Relaxed surfaces of Ba2PbB6O12 (R-3)

Miller indices refer to the conventional cell with roughly a = 7.2 Å, c = 18.7 Å. A slab's termination, or an adsorbate's site, needn't be the most stable one. Unless it was free, the lattice is the bulk crystal's, which may come from another functional.

A (0001) slab (24 B, 8 Ba, 48 O and 4 Pb atoms), relaxed in r2SCAN:
84
Lattice="7.2303 0 0 0 12.5232 0 0 0 28.2426" pbc="T T F"
Pb 7.176 12.451 8.065
O 2.239 2.214 9.21
O 0.945 9.377 9.187
O 4.029 0.633 9.273
B 2.654 0.907 9.26
O 1.79 12.4 9.31
B 6.838 9.631 9.38
O 6.35 10.902 9.396
O 6.279 1.421 9.477
B 4.954 1.668 9.453
O 0.548 7.041 9.52
B 1.485 8.074 9.461
O 4.482 2.953 9.623
B 3.099 3.289 9.587
O 5.953 8.59 9.592
B 6.39 7.235 9.651
O 2.76 7.952 9.712
O 2.602 4.435 9.933
O 5.6 6.222 9.886
Ba 3.672 10.308 10.29
Ba 7.207 4.203 10.392
Ba 3.594 6.258 11.573
Ba 0.057 12.459 11.799
O 1.746 10.413 12.202
O 4.688 12.021 12.22
O 2.8 0.962 12.332
O 0.96 2.438 12.322
B 4.178 0.707 12.375
B 0.916 9.4 12.416
O 5.025 1.812 12.548
B 2.26 2.26 12.488
O 0.886 5.761 12.528
O 4.512 8.843 12.498
O 6.764 9.65 12.462
B 4.547 3.131 12.65
O 5.346 4.182 12.582
B 0.436 7.008 12.616
O 1.339 8.082 12.569
B 5.818 8.619 12.577
O 6.312 7.321 12.726
O 3.158 3.277 12.819
Pb 0.034 4.173 14.146
Pb 3.582 10.438 14.096
O 0.457 11.334 15.423
O 4.534 7.289 15.516
B 3.179 7.602 15.627
B 6.299 11.479 15.593
O 5.82 0.275 15.694
O 6.333 5.767 15.744
B 5.027 5.992 15.665
O 2.276 6.528 15.673
O 2.729 8.85 15.715
O 5.499 10.428 15.661
O 4.081 4.961 15.781
B 2.699 5.21 15.826
B 1.355 12.351 15.755
O 0.815 1.125 15.91
B 6.667 1.38 15.868
O 2.655 12.173 15.92
O 6.157 2.589 16.022
O 1.869 4.197 16.041
Ba 3.558 2.151 16.443
Ba 0.022 8.352 16.67
Ba 3.638 10.407 17.851
Ba 7.174 4.303 17.953
O 1.013 10.175 18.309
O 5.246 8.389 18.357
O 0.855 6.658 18.531
B 4.456 7.376 18.591
O 6.364 11.657 18.62
O 4.893 6.02 18.65
O 3.067 7.57 18.722
B 0.516 11.321 18.655
B 5.892 0.419 18.79
O 4.566 0.666 18.766
O 4.495 3.709 18.846
B 2.13 6.536 18.781
O 1.825 2.211 18.933
B 4.007 4.979 18.862
B 0.961 1.18 18.982
O 6.816 1.454 18.97
O 1.376 12.397 19.032
O 2.67 5.234 19.055
Pb 3.669 2.159 20.177

A (0001) slab (12 B, 4 Ba, 24 O and 2 Pb atoms), relaxed in r2SCAN:
42
Lattice="7.2303 0 0 -3.6152 6.2616 0 0 0 26.8758" pbc="T T F"
B 4.137 0.768 8.693
O 2.763 1.001 8.683
O 4.982 1.893 8.683
B 2.212 2.295 8.693
O 0.898 2.423 8.733
B 4.497 3.198 8.693
O 3.1 3.368 8.683
O -1.966 4.273 8.733
O 1.068 5.828 8.733
Ba 0 0 8.852
Pb 0 4.174 10.112
O 5.871 0.216 11.829
O 0.867 1.069 11.829
O 4.108 4.976 11.829
B -0.509 1.339 11.929
B 2.71 5.151 11.929
B -2.201 6.033 11.929
O -1.007 2.546 12.066
O 1.914 4.116 12.066
O -0.907 5.861 12.066
Ba 3.615 2.087 12.839
Ba 0 4.174 14.037
O 4.522 0.401 14.81
O 1.701 2.145 14.81
O 4.623 3.716 14.81
B 5.816 0.229 14.947
B 0.905 1.111 14.947
B 4.124 4.922 14.947
O -0.492 1.286 15.047
O 2.748 5.192 15.047
O -2.255 6.045 15.047
Pb 3.615 2.087 16.764
Ba 0 0 18.024
O 2.547 0.434 18.142
O 5.581 1.989 18.142
O 2.717 3.839 18.142
O 0.515 2.894 18.193
B -0.882 3.063 18.183
B 1.403 3.967 18.183
O -1.367 4.369 18.193
O 0.852 5.261 18.193
B -0.522 5.493 18.183

A (01-15) slab (24 B, 8 Ba, 48 O and 4 Pb atoms), relaxed in r2SCAN:
84
Lattice="7.2303 0 0 3.6152 12.1497 0 0 0 28.4158" pbc="T T F"
O 6.326 2.275 8.573
B 6.756 1.136 9.057
O 4.649 6.627 9.131
O 4.914 9.012 9.101
O 0.882 0.781 9.194
B 4.179 7.944 9.269
B 3.832 5.522 9.357
O 2.443 5.722 9.372
Ba 3.645 1.894 9.476
Pb 7.09 9.477 9.546
O 5.821 0.191 9.57
O 4.373 4.338 9.589
B 9.144 7.006 9.622
Ba 6.987 4.585 9.653
O 2.827 8.054 9.699
O 7.836 7.139 9.792
B 4.912 11.931 10.088
O 6.207 11.731 10.304
B 9.788 11.368 10.512
O 3.926 11.264 10.807
O 1.672 3.179 11.124
O 8.924 10.617 11.168
O 6.313 9.09 11.734
B 0.857 2.435 11.847
O 6.697 2.696 11.819
O 4.459 1.901 12.068
B 5.752 1.801 12.34
B 6.777 7.969 12.277
Pb 3.586 4.301 12.513
Ba 3.519 9.053 12.484
O 1.269 1.364 12.649
O 5.896 6.921 12.593
O 8.107 7.823 12.674
Ba 7.143 11.531 12.871
O 6.243 0.756 13.134
B 0.372 0.46 13.234
B 8.62 6.618 13.165
O 2.694 6.477 13.34
B 6.307 5.821 13.354
O 7.695 5.612 13.465
O 4.458 11.522 13.846
O 5.468 4.97 13.923
O 8.993 10.158 14.493
O 2.772 3.606 14.57
O 6.765 9.516 14.951
O 4.537 8.651 15.076
B 8.154 9.307 15.062
B 3.244 2.518 15.182
O 4.602 2.222 15.282
B 5.841 8.51 15.251
Ba 7.317 3.597 15.545
O 6.354 7.306 15.742
O 2.346 1.615 15.767
O 8.564 8.207 15.823
Ba 3.711 6.075 15.931
Pb 3.644 10.827 15.903
B 5.094 1.178 16.075
B 7.684 7.159 16.139
O 6.387 1.078 16.348
O 4.148 0.283 16.597
B 2.759 0.544 16.568
O 8.148 6.038 16.682
O 5.537 4.511 17.248
O 5.558 11.95 17.292
O 3.304 3.864 17.609
B 4.673 3.761 17.904
O 1.023 3.397 18.112
B 2.318 3.197 18.328
O 6.625 7.989 18.623
O 4.403 7.074 18.717
O 5.024 2.788 18.846
B 5.316 8.123 18.794
Ba 7.474 10.543 18.763
O 10.088 10.79 18.827
Ba 7.201 1.085 18.94
Pb 7.371 5.651 18.87
O 4.788 9.407 19.044
B 3.052 7.184 19.147
B 3.398 9.606 19.059
O 2.733 2.197 19.222
O 2.316 6.116 19.315
O 2.581 8.501 19.285
B 4.089 1.843 19.359
O 4.52 0.703 19.843

A (10-17) slab (30 B, 10 Ba, 60 O and 5 Pb atoms), relaxed in r2SCAN:
105
Lattice="7.2303 0 0 -3.6152 15.8799 0 0 0 27.6878" pbc="T T F"
Ba 0.036 1.758 8.219
O 1.854 3.665 8.194
O -0.346 4.508 8.299
B 1.057 4.683 8.441
O 2.598 15.389 8.721
B 5.936 5.416 8.806
O 1.467 5.926 8.947
O 0.842 13.757 8.923
B 1.338 15.066 8.905
O 4.672 5.12 8.976
O 3.986 0.216 9.135
Pb 0.032 10.209 9.075
O -0.791 6.674 9.211
O -0.953 12.198 9.256
B -0.462 13.422 9.287
B 0.571 6.906 9.409
B -0.908 15.797 9.601
O -1.257 14.471 9.798
O 1.844 0.905 9.856
O 1.034 7.979 10.038
Ba 3.588 3.034 10.078
Ba 3.698 7.246 10.329
O -1.672 9.531 10.465
O 6.235 2.183 10.607
O 3.311 10.266 10.566
B 4.666 10.443 10.873
O 1.026 10.842 11.037
B 2.332 11.12 11.077
B -0.496 3.246 11.221
O 0.875 3.531 11.257
Pb 3.631 15.647 11.328
B 1.396 4.75 11.713
O 2.697 4.984 11.651
O -2.234 11.5 11.709
O 2.751 12.304 11.683
O 5.886 4.195 11.822
B 4.095 12.536 11.991
B -0.902 5.49 12.125
O 0.486 5.688 12.205
O 5.513 6.511 12.336
Ba 0.096 8.607 12.53
O -2.709 13.651 12.558
Ba 0.016 12.988 12.715
O 3.12 0.159 12.916
O 2.767 7.969 12.853
O 1.714 15.176 12.918
B 4.495 0.29 13.192
O 0.852 0.835 13.34
B 2.161 1.067 13.389
B 3.228 9.038 13.481
O 4.587 9.256 13.744
O 4.902 1.483 13.798
Pb 3.615 5.761 13.844
O 2.643 2.266 13.943
O 2.329 10.039 13.89
B 4.003 2.484 14.206
B -2.161 10.455 14.299
O -0.852 10.687 14.348
B 2.735 11.233 14.496
O 4.464 3.553 14.835
O 4.11 11.363 14.772
O 1.901 12.226 14.77
Ba 3.599 14.415 14.972
O -0.906 13.751 15.129
Ba -0.096 2.915 15.158
O 1.717 5.012 15.352
O -0.486 5.834 15.483
B 0.902 6.032 15.562
B -0.48 14.866 15.697
O 1.344 7.327 15.866
O 2.234 0.022 15.978
O 4.533 6.538 16.037
B -1.396 6.772 15.975
O 0.864 15.098 16.005
O -0.875 7.991 16.43
Pb -0.016 11.755 16.359
B 0.496 8.276 16.467
B 4.898 0.403 16.611
O 6.204 0.68 16.651
B 2.564 1.079 16.815
O 3.92 1.256 17.122
O 0.995 9.339 17.081
O 1.672 1.991 17.222
Ba 3.532 4.276 17.359
Ba 3.642 8.488 17.61
O 6.197 3.543 17.65
O -1.844 10.618 17.832
O -2.358 12.931 17.889
B 4.523 11.605 18.087
B -0.571 4.616 18.279
B -3.153 13.98 18.4
O -2.662 15.204 18.432
O 0.791 4.848 18.477
Pb -0.032 1.313 18.613
O 3.245 11.306 18.553
O 5.763 5.596 18.741
O 2.558 6.402 18.712
B 2.277 12.336 18.782
O 2.773 13.645 18.765
B 1.294 6.106 18.882
O 1.017 12.013 18.967
B -1.057 6.84 19.247
O 0.346 7.014 19.389
O 5.377 7.857 19.494
Ba -0.036 9.764 19.469

A (0001) slab (36 B, 12 Ba, 72 O and 6 Pb atoms), relaxed in r2SCAN with the first 44 atoms held:
126
Lattice="7.2303 0 0 0 12.5232 0 0 0 34.4639" pbc="T T F"
Pb 0 4.174 14.121
Pb 3.615 10.436 14.121
O 5.871 0.236 15.69
O 0.884 1.06 15.69
B 6.743 1.336 15.737
O 4.091 4.966 15.69
B 2.701 5.171 15.737
B 5.016 6.015 15.737
O 2.255 6.497 15.69
O 4.499 7.321 15.69
B 3.128 7.598 15.737
O 0.476 11.228 15.69
B 6.317 11.433 15.737
B 1.401 12.277 15.737
O 6.257 2.564 15.844
O 1.881 4.137 15.844
O 6.322 5.822 15.844
O 2.642 8.825 15.844
O 5.497 10.399 15.844
O 2.707 12.084 15.844
Ba 3.615 2.087 16.549
Ba 0 8.349 16.549
Ba 0 4.174 17.915
Ba 3.615 10.436 17.915
O 4.523 0.439 18.62
O 1.734 2.125 18.62
O 4.588 3.698 18.62
O 0.908 6.701 18.62
O 5.349 8.386 18.62
O 0.973 9.959 18.62
B 5.829 0.246 18.727
B 0.914 1.09 18.727
B 4.102 4.925 18.727
B 2.214 6.508 18.727
B 4.529 7.352 18.727
B 0.487 11.187 18.727
O 6.755 1.295 18.774
O 2.731 5.202 18.774
O 4.975 6.026 18.774
O 3.139 7.557 18.774
O 6.346 11.464 18.774
O 1.36 12.287 18.774
Pb 3.615 2.087 20.343
Pb 0 8.349 20.343
Pb 7.188 12.473 8.124
O 2.226 2.229 9.232
O 0.931 9.445 9.249
B 2.643 0.928 9.334
O 4.017 0.653 9.366
B 6.818 9.681 9.428
O 1.776 12.423 9.409
O 6.27 1.45 9.505
B 4.944 1.699 9.472
B 3.093 3.329 9.523
O 0.544 7.095 9.48
B 1.476 8.131 9.46
O 6.325 10.95 9.467
O 4.475 2.991 9.555
B 6.384 7.274 9.609
O 5.939 8.63 9.593
O 2.754 8.006 9.693
O 2.598 4.493 9.798
O 5.6 6.251 9.805
Ba 7.216 4.249 10.345
Ba 3.652 10.329 10.339
Ba 3.602 6.253 11.502
Ba 0.018 12.505 11.85
O 1.741 10.474 12.346
O 4.631 12.018 12.345
B 4.127 0.718 12.43
O 2.753 0.981 12.406
O 0.924 2.473 12.36
O 5.348 4.182 12.426
O 0.939 5.792 12.441
O 4.991 1.818 12.507
B 2.231 2.294 12.482
B 4.532 3.152 12.533
O 4.527 8.821 12.454
B 0.921 9.435 12.489
O 6.765 9.665 12.516
B 0.478 7.025 12.575
O 1.361 8.121 12.589
B 5.831 8.61 12.557
O 3.146 3.325 12.666
O 6.345 7.32 12.69
O 0.886 5.204 21.774
O 4.084 9.198 21.798
O 0.466 2.859 21.948
B 1.4 3.913 21.907
O 5.869 4.402 21.875
B 6.753 5.498 21.889
B 2.698 9.372 21.931
B 6.31 3.088 21.975
O 2.703 3.703 22.01
O 6.291 6.731 22.023
O 1.882 8.341 22.038
B 4.999 10.229 21.982
O 2.239 10.705 21.957
B 3.103 11.805 22.034
O 2.6 0.505 22.119
O 5.489 2.05 22.118
O 6.307 10.05 22.104
O 4.477 11.542 22.058
Ba 7.212 0.018 22.614
Ba 3.628 6.27 22.962
Ba 3.579 2.195 24.125
Ba 0.014 8.274 24.119
O 1.63 6.273 24.659
O 4.632 8.03 24.666
O 4.477 4.518 24.771
O 1.291 3.893 24.871
B 0.846 5.249 24.855
B 4.137 9.194 24.941
O 2.755 9.533 24.909
O 0.905 1.574 24.997
B 0.412 2.842 25.036
B 5.754 4.392 25.004
O 6.687 5.428 24.984
B 2.286 10.824 24.991
O 0.96 11.073 24.959
O 5.454 0.1 25.055
B 4.587 11.595 25.13
O 3.213 11.87 25.098
O 6.3 3.079 25.215
O 5.004 10.294 25.232
Pb 0.042 0.05 26.34
